Relaxed structures from a DFT study of an O vacancy holding one H in amorphous In-Ga oxide (In:Ga = 2:1)

They can include metastable forms and reference structures, such as a clean host or a free molecule. Learned potentials proposed many of the starting structures, and made any amorphous part.

A periodic cell (Ga24HIn48O107, charge +1), relaxed in HSE06:
180
Lattice="13.1881 0 0 0 13.1881 0 0 0 13.1881" pbc="T T T"
In 2.426 0.833 0.174
In 8.261 0.937 0.263
O 7.64 7.316 0.304
O 12.019 10.601 0.347
O 2.848 11.957 0.338
In 0.788 11.232 0.408
O 10.607 8.262 0.521
O 10.233 12.817 0.486
Ga 4.516 11.256 0.741
Ga 8.854 8.59 0.848
O 2.451 6.866 0.866
O 8.155 10.292 0.912
O 3.853 3.816 1
Ga 0.636 7.026 1.016
In 11.807 0.941 1.053
In 10.124 4.056 1.139
O 0.645 0.295 1.172
O 11.945 3.039 1.271
O 6.367 2.021 1.385
Ga 0.249 4.041 1.39
O 7.511 4.797 1.374
O 9.318 2.233 1.616
O 0.401 8.752 1.574
Ga 11.785 9.292 1.632
O 5.739 8.294 1.941
O 3.514 0.938 2.026
O 12.908 5.767 2.027
O 7.84 13.077 2.038
In 9.477 11.809 2.191
In 7.094 6.674 2.343
Ga 6.896 3.44 2.443
O 5.309 11.407 2.375
In 5.826 0.267 2.505
In 3.749 7.304 2.619
O 0.78 11.249 2.63
O 8.43 8.279 2.684
O 1.357 3.653 2.764
O 10.017 5.275 2.81
In 3.327 2.903 2.945
O 3.163 9.314 2.924
In 6.816 9.963 2.858
O 10.966 10.464 2.917
O 10.974 0.165 2.985
In 1.947 13.023 3.106
O 11.602 8.024 3.173
O 5.304 3.592 3.437
Ga 11.481 6.214 3.396
In 1.132 9.302 3.5
In 9.586 1.669 3.613
O 8.482 10.758 3.864
O 7.892 3.064 3.99
In 9.884 8.829 4.05
In 12.209 11.914 4.047
In 1.278 5.232 4.149
O 6.919 5.746 4.123
O 1.75 7.285 4.081
Ga 4.938 5.351 4.329
Ga 3.914 10.231 4.309
O 3.247 11.916 4.413
O 0.399 0.178 4.482
O 5.695 0.73 4.471
O 2.655 1.492 4.519
O 3.154 4.469 4.6
O 10.496 3.237 4.735
In 8.909 4.94 4.663
O 5.651 9.81 4.696
O 12.515 5.48 4.756
O 9.938 6.785 5.022
O 8.834 0.42 5.09
O 0.114 10.277 5.123
In 6.168 2.599 5.253
O 4.611 6.874 5.497
In 4.055 0.189 5.671
Ga 1.189 1.204 5.782
O 2.871 9.586 5.764
In 8.995 11.556 5.77
O 11.083 11.826 5.911
O 5.433 4.423 6.02
In 2.711 7.499 6
O 9.836 9.403 6.03
Ga 11.333 2.9 6.291
Ga 6.31 9.541 6.385
O 7.21 7.993 6.477
In 1.542 11.048 6.522
O 4.526 2.021 6.644
In 3.34 3.768 6.602
O 1.57 5.745 6.617
Ga 8.826 1.198 6.712
O 12.429 1.43 6.721
O 8.184 5.323 6.748
In 12.681 6.238 6.655
In 11.794 9.93 6.736
O 1.542 2.711 6.809
In 6.16 6.221 6.788
O 7.211 11.106 6.764
O 2.156 13.04 6.792
In 9.222 7.492 6.89
O 7.257 2.09 7.037
O 12.914 8.215 7.206
O 9.854 2.579 7.332
O 12.124 4.159 7.472
O 4.859 12.56 7.59
O 9.357 12.962 7.718
O 10.926 6.639 7.925
O 12.958 11.371 7.859
O 2.929 7.684 8.048
In 11.551 12.962 7.958
In 8.323 3.763 8.132
O 5.435 9.659 8.197
In 5.606 1.564 8.344
In 0.221 2.621 8.402
O 3.732 4.668 8.428
Ga 6.323 11.537 8.37
O 2.405 10.652 8.471
O 10.939 9.437 8.648
Ga 3.59 9.241 8.691
In 2.101 5.886 8.77
In 3.073 12.727 8.827
O 5.853 6.496 8.861
O 8.641 8.152 8.891
Ga 11.366 5.091 8.975
Ga 12.105 7.966 9.014
O 13.124 6.119 9.205
O 6.585 3.32 9.348
O 6.54 0.007 9.448
O 9.518 4.925 9.405
O 12.132 1.318 9.472
O 3.867 1.419 9.536
O 7.836 10.932 9.511
In 6.697 8.197 9.675
Ga 9.604 10.151 9.65
O 1.216 12.983 9.664
O 1.47 3.582 9.759
O 10.547 11.95 9.839
In 8.687 13.036 9.761
O 8.902 1.99 9.876
In 5.193 4.848 9.95
Ga 9.271 6.723 9.912
In 0.546 10.978 9.864
O 0.146 8.943 9.994
O 11.854 4.066 10.447
O 3.507 8.82 10.482
O 4.092 11.746 10.511
O 10.92 7.219 10.583
Ga 2.807 2.469 10.679
O 7.781 6.625 10.907
Ga 0.031 0.63 10.963
In 10.647 2.487 10.95
Ga 7.595 2.856 10.985
O 2.127 6.189 10.957
In 0.399 4.912 11.13
In 5.334 0.059 11.288
O 3.855 3.909 11.31
In 1.509 8.133 11.274
O 6.445 9.261 11.392
O 9.541 10.028 11.515
Ga 3.48 10.35 11.528
O 12.91 12.053 11.562
O 1.447 1.646 11.691
O 6.469 4.297 11.802
O 8.483 12.751 11.812
O 1.645 10.138 11.887
O 6.707 1.582 11.958
In 7.61 10.871 12.049
In 10.873 11.641 12.043
O 11.79 1.276 12.117
O 4.022 1.384 12.205
O 9.028 3.248 12.213
H 5.57 5.697 12.346
O 4.878 6.382 12.372
Ga 11.19 7.074 12.398
In 8.121 5.418 12.54
O 13.053 6.984 12.475
In 3.061 5.237 12.87
O 10.202 5.601 12.918
O 5.882 11.983 12.85
In 5.235 2.897 12.96
O 1.086 4.402 12.996
In 5.682 8.206 12.985
O 4.213 9.662 13.089
